Relaxed crystal structures

CrNiRh (Cmcm), relaxed in r2SCAN:
{"group": "Cmcm", "cell": {"a": 4.113, "b": 7.423, "c": 5.035}, "sites": [["Cr", "4c", 0, 0.3486, 0.25], ["Ni", "4a", 0, 0, 0], ["Rh", "4c", 0, 0.6759, 0.25]]}

CrNiRh (Imm2), relaxed in r2SCAN:
{"group": "Imm2", "cell": {"a": 2.643, "b": 3.604, "c": 7.817}, "sites": [["Cr", "2a", 0, 0, 0], ["Ni", "2a", 0, 0, 0.3362], ["Rh", "2a", 0, 0, 0.6691]]}

CrNiRh (P4mm), relaxed in r2SCAN:
{"group": "P4mm", "cell": {"a": 2.647, "c": 10.72}, "sites": [["Rh", "1a", 0, 0, 0], ["Cr", "1b", 0.5, 0.5, 0.1749], ["Rh", "1a", 0, 0, 0.3504], ["Cr", "1b", 0.5, 0.5, 0.5279], ["Ni", "1a", 0, 0, 0.6887], ["Ni", "1b", 0.5, 0.5, 0.8349]]}

CrNiRh (Cmmm), relaxed in r2SCAN:
{"group": "Cmmm", "cell": {"a": 11.154, "b": 3.693, "c": 3.635}, "sites": [["Ni", "2a", 0, 0, 0], ["Ni", "2c", 0.5, 0, 0.5], ["Cr", "4g", 0.3396, 0, 0], ["Rh", "4h", 0.1626, 0, 0.5]]}

CrNiRh (Ama2), relaxed in r2SCAN:
{"group": "Ama2", "cell": {"a": 4.197, "b": 4.491, "c": 7.885}, "sites": [["Cr", "4b", 0.25, 0.3203, 0], ["Ni", "4b", 0.25, 0.3364, 0.3391], ["Rh", "4b", 0.25, 0.3226, 0.6753]]}

CrNiRh (Cmmm), relaxed in r2SCAN:
{"group": "Cmmm", "cell": {"a": 33.31, "b": 3.729, "c": 3.64}, "sites": [["Ni", "2a", 0, 0, 0], ["Ni", "2c", 0.5, 0, 0.5], ["Ni", "4g", 0.452, 0, 0], ["Ni", "4h", 0.0486, 0, 0.5], ["Cr", "4g", 0.1033, 0, 0], ["Cr", "4g", 0.338, 0, 0], ["Cr", "4g", 0.2204, 0, 0], ["Rh", "4h", 0.397, 0, 0.5], ["Rh", "4h", 0.1615, 0, 0.5], ["Rh", "4h", 0.2795, 0, 0.5]]}

CrNiRh (Cmcm), relaxed in r2SCAN:
{"group": "Cmcm", "cell": {"a": 3.615, "b": 11.151, "c": 3.715}, "sites": [["Cr", "4c", 0, 0.0887, 0.25], ["Rh", "4c", 0, 0.4133, 0.25], ["Ni", "4c", 0, 0.7473, 0.25]]}

CrNiRh (P4/mmm), relaxed in r2SCAN:
{"group": "P4/mmm", "cell": {"a": 3.737, "c": 10.724}, "sites": [["Cr", "1a", 0, 0, 0], ["Cr", "1c", 0.5, 0.5, 0], ["Rh", "4i", 0, 0.5, 0.1775], ["Cr", "2g", 0, 0, 0.344], ["Ni", "2h", 0.5, 0.5, 0.3482], ["Ni", "2e", 0, 0.5, 0.5]]}

CrNiRh (C2/c), relaxed in r2SCAN:
{"group": "C2/c", "cell": {"a": 4.479, "b": 7.816, "c": 5.175, "beta": 124.67}, "sites": [["Cr", "4e", 0, 0.002, 0.25], ["Ni", "4e", 0, 0.3312, 0.25], ["Rh", "4e", 0, 0.6625, 0.25]]}

CrNiRh (Pmma), relaxed in r2SCAN:
{"group": "Pmma", "cell": {"a": 3.72, "b": 3.657, "c": 11.04}, "sites": [["Ni", "2e", 0.25, 0, 0.072], ["Cr", "2e", 0.25, 0, 0.7643], ["Cr", "2e", 0.25, 0, 0.4135], ["Ni", "2f", 0.25, 0.5, 0.9266], ["Rh", "2f", 0.25, 0.5, 0.2328], ["Rh", "2f", 0.25, 0.5, 0.5878]]}

CrNiRh (P21/m), relaxed in r2SCAN:
{"group": "P2_1/m", "cell": {"a": 4.502, "b": 2.645, "c": 12.772, "beta": 90.68}, "sites": [["Cr", "2e", 0.9089, 0.25, 0.0882], ["Rh", "2e", 0.5909, 0.25, 0.9133], ["Cr", "2e", 0.2664, 0.25, 0.734], ["Rh", "2e", 0.2337, 0.25, 0.2588], ["Ni", "2e", 0.5804, 0.25, 0.425], ["Ni", "2e", 0.9229, 0.25, 0.5772]]}

CrNiRh (P2/m), relaxed in r2SCAN:
{"group": "P2/m", "cell": {"a": 4.49, "b": 2.656, "c": 12.665, "beta": 88.63}, "sites": [["Cr", "2m", 0.1692, 0, 0.0869], ["Cr", "2m", 0.512, 0, 0.2607], ["Ni", "2m", 0.8348, 0, 0.424], ["Rh", "2n", 0.67, 0.5, 0.086], ["Rh", "2n", 0.0118, 0.5, 0.2609], ["Ni", "2n", 0.3384, 0.5, 0.423]]}

CrNiRh (Imma), relaxed in r2SCAN:
{"group": "Imma", "cell": {"a": 3.653, "b": 3.72, "c": 22.093}, "sites": [["Cr", "4e", 0, 0.25, 0.0432], ["Cr", "4e", 0, 0.25, 0.8678], ["Ni", "4e", 0, 0.25, 0.2141], ["Rh", "4e", 0, 0.25, 0.544], ["Rh", "4e", 0, 0.25, 0.3664], ["Ni", "4e", 0, 0.25, 0.7133]]}

CrNiRh (Amm2), relaxed in r2SCAN:
{"group": "Amm2", "cell": {"a": 3.626, "b": 3.698, "c": 11.123}, "sites": [["Cr", "2a", 0, 0, 0], ["Cr", "2a", 0, 0, 0.3313], ["Ni", "2a", 0, 0, 0.6597], ["Ni", "2b", 0.5, 0, 0.4984], ["Rh", "2b", 0.5, 0, 0.1613], ["Rh", "2b", 0.5, 0, 0.831]]}

CrNiRh (Amm2), no spin, relaxed in r2SCAN:
{"group": "Amm2", "cell": {"a": 3.63, "b": 3.661, "c": 10.723}, "sites": [["Cr", "2a", 0, 0, 0], ["Cr", "2a", 0, 0, 0.3533], ["Ni", "2a", 0, 0, 0.6686], ["Ni", "2b", 0.5, 0, 0.5063], ["Rh", "2b", 0.5, 0, 0.1699], ["Rh", "2b", 0.5, 0, 0.8424]]}

CrNiRh (Cmmm), no spin, relaxed in r2SCAN:
{"group": "Cmmm", "cell": {"a": 10.818, "b": 3.608, "c": 3.67}, "sites": [["Ni", "2a", 0, 0, 0], ["Ni", "2c", 0.5, 0, 0.5], ["Cr", "4g", 0.3251, 0, 0], ["Rh", "4h", 0.1624, 0, 0.5]]}
